Relaxed structures: Fm-3m CaF2(111) on P-3m1 ZrSe2(0001)

7 cells of CaF2(111) on 7 of ZrSe2(0001), with [3-2-1] along [5-4-10]; the film is strained by −1.1% and −1.1% in the plane and +1.2% along its normal. The learned potential PET-MAD placed the film on the substrate, for up to three pairs of terminations. DFT then relaxed up to 6 Å on each side of the interface, with the rest of the substrate held and the rest of the film rigid, and the same atoms of each slab alone.

The interface (42 Ca, 84 F, 56 Se and 28 Zr atoms), relaxed in r2SCAN+rVV10:
210
Lattice="-1.898 9.862 0 -7.5918 -6.5747 0 0 0 56" pbc="T T F"
Se -7.59 -2.192 7.074
Se -3.795 -2.192 7.074
Se -5.692 1.095 7.074
Se -1.897 1.095 7.074
Se -7.59 4.383 7.074
Se -3.795 4.383 7.074
Se -1.897 7.67 7.074
Zr -5.699 -3.296 8.637
Zr -7.597 -0.009 8.637
Zr -3.801 -0.009 8.637
Zr -5.699 3.279 8.637
Zr -1.903 3.279 8.637
Zr -3.801 6.566 8.637
Zr -1.903 9.853 8.637
Se -7.593 -4.382 10.194
Se -5.695 -1.094 10.194
Se -1.899 -1.095 10.194
Se -7.593 2.193 10.194
Se -3.797 2.193 10.194
Se -5.695 5.48 10.194
Se -1.899 5.48 10.194
Se -7.592 -2.192 13.213
Se -3.796 -2.192 13.213
Se -5.694 1.096 13.213
Se -1.898 1.096 13.213
Se -7.592 4.383 13.213
Se -3.796 4.383 13.213
Se -1.898 7.67 13.213
Zr -5.694 -3.287 14.78
Zr -7.592 0 14.78
Zr -3.796 0 14.78
Zr 0 0 14.78
Zr -5.694 3.287 14.78
Zr -1.898 3.287 14.78
Zr -3.796 6.575 14.78
Se -7.592 -4.383 16.348
Se -5.694 -1.096 16.348
Se -1.898 -1.096 16.348
Se -7.592 2.192 16.348
Se -3.796 2.192 16.348
Se -5.694 5.479 16.348
Se -1.898 5.479 16.348
Se -7.592 -2.192 19.405
Se -3.796 -2.192 19.405
Se -5.694 1.096 19.405
Se -1.898 1.096 19.405
Se -7.592 4.383 19.405
Se -3.796 4.383 19.405
Se -1.898 7.67 19.405
Zr -5.694 -3.287 20.973
Zr -7.592 0 20.973
Zr -3.796 0 20.973
Zr 0 0 20.973
Zr -5.694 3.287 20.973
Zr -1.898 3.287 20.973
Zr -3.796 6.575 20.973
Se -7.592 -4.383 22.54
Se -5.694 -1.096 22.54
Se -1.898 -1.096 22.54
Se -7.592 2.192 22.54
Se -3.796 2.192 22.54
Se -5.694 5.479 22.54
Se -1.898 5.479 22.54
Se -7.598 -2.187 25.539
Se -3.783 -2.198 25.539
Se -5.686 1.102 25.542
Se -1.89 1.093 25.545
Se -7.595 4.371 25.543
Se -3.795 4.381 25.546
Se -1.895 7.675 25.546
Zr -5.694 -3.292 27.092
Zr -7.586 0.005 27.105
Zr -3.785 -0.004 27.102
Zr -9.487 3.285 27.123
Zr -5.691 3.284 27.11
Zr -1.895 3.289 27.105
Zr -3.79 6.571 27.111
Se -5.681 -1.1 28.636
Se -7.593 -4.375 28.665
Se -1.891 -1.106 28.68
Se -7.583 2.191 28.684
Se -3.783 2.186 28.677
Se -5.702 5.472 28.663
Se -1.89 5.488 28.674
F -6.534 -4.919 31.5
F -2.494 0.266 31.484
F -9.006 1.194 31.469
F -5.487 2.609 31.475
F -1.938 3.995 31.484
F -4.914 6.39 31.5
F -6.027 -1.155 31.55
Ca -7.373 -2.884 32.313
Ca -3.839 -1.457 32.315
Ca -0.319 -0.059 32.295
Ca -6.837 0.891 32.303
Ca -3.306 2.293 32.281
Ca -6.277 4.641 32.294
Ca -2.755 6.05 32.288
F -5.193 -3.192 33.102
F -8.195 -0.837 33.099
F -4.66 0.582 33.096
F -1.132 1.971 33.096
F -7.644 2.915 33.099
F -4.112 4.327 33.085
F -3.565 8.092 33.101
F -7.37 -2.875 34.64
F -3.843 -1.461 34.641
F -0.317 -0.055 34.64
F -6.829 0.883 34.639
F -3.301 2.295 34.633
F -6.281 4.637 34.636
F -2.763 6.05 34.636
Ca -5.198 -3.188 35.443
Ca -8.184 -0.838 35.442
Ca -4.658 0.574 35.441
Ca -1.135 1.978 35.441
Ca -7.64 2.92 35.443
Ca -4.114 4.327 35.438
Ca -3.57 8.084 35.443
F -6.554 -4.908 36.237
F -6.013 -1.151 36.236
F -2.489 0.258 36.237
F -8.995 1.196 36.238
F -5.47 2.606 36.237
F -1.946 4.014 36.237
F -4.928 6.362 36.237
F -5.199 -3.186 37.797
F -8.182 -0.838 37.797
F -4.657 0.571 37.797
F -1.132 1.979 37.797
F -7.639 2.919 37.797
F -4.115 4.327 37.797
F -3.572 8.085 37.797
Ca -6.555 -4.908 38.6
Ca -6.013 -1.151 38.6
Ca -2.488 0.258 38.6
Ca -8.995 1.197 38.6
Ca -5.47 2.606 38.6
Ca -1.946 4.014 38.6
Ca -4.928 6.363 38.6
F -7.369 -2.875 39.402
F -3.844 -1.466 39.402
F -0.32 -0.057 39.402
F -6.827 0.882 39.402
F -3.302 2.291 39.402
F -6.285 4.639 39.402
F -2.76 6.048 39.402
F -6.555 -4.908 40.968
F -6.013 -1.151 40.968
F -2.488 0.258 40.968
F -8.995 1.197 40.968
F -5.47 2.606 40.968
F -1.946 4.014 40.968
F -4.928 6.362 40.968
Ca -7.368 -2.873 41.771
Ca -3.844 -1.464 41.771
Ca -0.319 -0.056 41.771
Ca -6.826 0.884 41.771
Ca -3.301 2.292 41.771
Ca -6.284 4.641 41.771
Ca -2.759 6.049 41.771
F -5.2 -3.188 42.573
F -8.182 -0.84 42.573
F -4.658 0.569 42.573
F -1.133 1.978 42.573
F -7.64 2.917 42.573
F -4.115 4.326 42.573
F -3.573 8.083 42.573
F -7.369 -2.876 44.141
F -3.844 -1.467 44.141
F -0.319 -0.059 44.141
F -6.827 0.881 44.141
F -3.302 2.289 44.141
F -6.284 4.638 44.141
F -2.76 6.047 44.141
Ca -5.203 -3.188 44.949
Ca -8.186 -0.84 44.949
Ca -4.661 0.569 44.949
Ca -1.136 1.978 44.949
Ca -7.644 2.917 44.949
Ca -4.119 4.326 44.949
Ca -3.576 8.083 44.949
F -6.556 -4.912 45.751
F -6.014 -1.155 45.751
F -2.489 0.254 45.751
F -8.996 1.193 45.751
F -5.472 2.602 45.751
F -1.947 4.011 45.751
F -4.93 6.359 45.751
F -5.196 -3.19 47.292
F -8.179 -0.842 47.292
F -4.654 0.567 47.292
F -1.129 1.976 47.292
F -7.636 2.915 47.292
F -4.112 4.324 47.292
F -3.569 8.081 47.292
Ca -6.554 -4.913 48.101
Ca -6.012 -1.156 48.101
Ca -2.487 0.252 48.101
Ca -8.994 1.192 48.101
Ca -5.47 2.601 48.101
Ca -1.945 4.009 48.101
Ca -4.927 6.357 48.101
F -7.367 -2.877 48.932
F -3.842 -1.468 48.932
F -0.317 -0.059 48.932
F -6.824 0.88 48.932
F -3.3 2.289 48.932
F -6.282 4.637 48.932
F -2.757 6.046 48.932

The strained slab of Fm-3m CaF2(111) alone (42 Ca and 84 F atoms), relaxed in r2SCAN+rVV10:
126
Lattice="-1.898 9.862 0 -7.5918 -6.5747 0 0 0 30.72" pbc="T T F"
F -6.552 -4.909 6.64
F -6.01 -1.152 6.64
F -2.486 0.257 6.639
F -8.992 1.196 6.638
F -5.468 2.605 6.64
F -1.943 4.013 6.64
F -4.926 6.362 6.639
Ca -7.366 -2.874 7.457
Ca -3.841 -1.465 7.457
Ca -0.316 -0.056 7.456
Ca -6.824 0.883 7.457
Ca -3.299 2.292 7.457
Ca -6.281 4.64 7.457
Ca -2.757 6.049 7.457
F -5.197 -3.188 8.263
F -8.18 -0.839 8.262
F -4.655 0.57 8.262
F -1.13 1.978 8.262
F -7.638 2.918 8.262
F -4.112 4.327 8.262
F -3.57 8.084 8.262
F -7.367 -2.874 9.803
F -3.842 -1.465 9.803
F -0.317 -0.056 9.803
F -6.825 0.883 9.803
F -3.3 2.292 9.803
F -6.283 4.639 9.803
F -2.758 6.049 9.803
Ca -5.199 -3.187 10.609
Ca -8.181 -0.839 10.609
Ca -4.656 0.57 10.609
Ca -1.131 1.979 10.609
Ca -7.639 2.918 10.609
Ca -4.114 4.327 10.609
Ca -3.571 8.084 10.609
F -6.554 -4.909 11.408
F -6.011 -1.153 11.408
F -2.487 0.257 11.408
F -8.994 1.196 11.409
F -5.469 2.605 11.408
F -1.945 4.014 11.408
F -4.927 6.362 11.408
F -5.2 -3.188 12.971
F -8.182 -0.839 12.971
F -4.657 0.569 12.971
F -1.133 1.978 12.971
F -7.64 2.918 12.971
F -4.115 4.326 12.971
F -3.573 8.083 12.971
Ca -6.556 -4.91 13.774
Ca -6.013 -1.153 13.774
Ca -2.489 0.256 13.774
Ca -8.996 1.196 13.774
Ca -5.471 2.604 13.774
Ca -1.946 4.013 13.774
Ca -4.929 6.361 13.774
F -7.37 -2.876 14.576
F -3.845 -1.467 14.576
F -0.32 -0.058 14.576
F -6.827 0.881 14.576
F -3.303 2.29 14.576
F -6.285 4.638 14.576
F -2.76 6.047 14.576
F -6.555 -4.91 16.142
F -6.013 -1.153 16.142
F -2.488 0.256 16.142
F -8.996 1.196 16.142
F -5.471 2.604 16.142
F -1.946 4.013 16.142
F -4.929 6.361 16.142
Ca -7.369 -2.874 16.945
Ca -3.844 -1.466 16.945
Ca -0.319 -0.057 16.945
Ca -6.827 0.882 16.945
Ca -3.302 2.291 16.945
Ca -6.284 4.639 16.945
Ca -2.76 6.048 16.945
F -5.201 -3.189 17.747
F -8.183 -0.841 17.747
F -4.658 0.568 17.747
F -1.134 1.977 17.747
F -7.641 2.916 17.747
F -4.116 4.325 17.747
F -3.574 8.082 17.747
F -7.369 -2.877 19.315
F -3.845 -1.469 19.315
F -0.32 -0.06 19.315
F -6.827 0.88 19.315
F -3.302 2.288 19.315
F -6.285 4.636 19.315
F -2.76 6.045 19.315
Ca -5.204 -3.189 20.123
Ca -8.186 -0.841 20.123
Ca -4.662 0.567 20.123
Ca -1.137 1.976 20.123
Ca -7.644 2.916 20.123
Ca -4.119 4.324 20.123
Ca -3.577 8.081 20.123
F -6.557 -4.913 20.925
F -6.015 -1.156 20.925
F -2.49 0.253 20.925
F -8.997 1.192 20.925
F -5.472 2.601 20.925
F -1.948 4.01 20.925
F -4.93 6.358 20.925
F -5.197 -3.191 22.466
F -8.179 -0.843 22.466
F -4.654 0.566 22.466
F -1.13 1.975 22.466
F -7.637 2.914 22.466
F -4.112 4.323 22.466
F -3.57 8.08 22.466
Ca -6.555 -4.915 23.275
Ca -6.013 -1.158 23.275
Ca -2.488 0.251 23.275
Ca -8.995 1.19 23.275
Ca -5.47 2.599 23.275
Ca -1.946 4.008 23.275
Ca -4.928 6.356 23.275
F -7.367 -2.878 24.106
F -3.842 -1.469 24.106
F -0.318 -0.06 24.106
F -6.825 0.879 24.106
F -3.3 2.288 24.106
F -6.283 4.636 24.106
F -2.758 6.045 24.106
